Relaxed surfaces of RuMg (P4/nmm)

Miller indices refer to the conventional cell with roughly a = 2.9 Å, c = 7.5 Å. A slab's termination, or an adsorbate's site, needn't be the most stable one. Unless it was free, the lattice is the bulk crystal's, which may come from another functional.

A (001) slab (4 Mg and 4 Ru atoms), relaxed in r2SCAN:
8
Lattice="2.8726 0 0 0 2.8726 0 0 0 27.7692" pbc="T T F"
Mg 2.154 2.154 7.272
Ru 0.718 0.718 9.073
Ru 2.154 2.154 10.642
Mg 0.718 0.718 12.549
Mg 2.154 2.154 15.22
Ru 0.718 0.718 17.127
Ru 2.154 2.154 18.696
Mg 0.718 0.718 20.497
